Relaxed crystal structures

CuIn2PSe2 (I-4m2), relaxed in r2SCAN:
{"group": "I-4m2", "cell": {"a": 4.147, "c": 17.423}, "sites": [["Cu", "2a", 0, 0, 0], ["In", "4e", 0, 0, 0.3351], ["P", "2c", 0, 0.5, 0.25], ["Se", "4f", 0, 0.5, 0.5726]]}
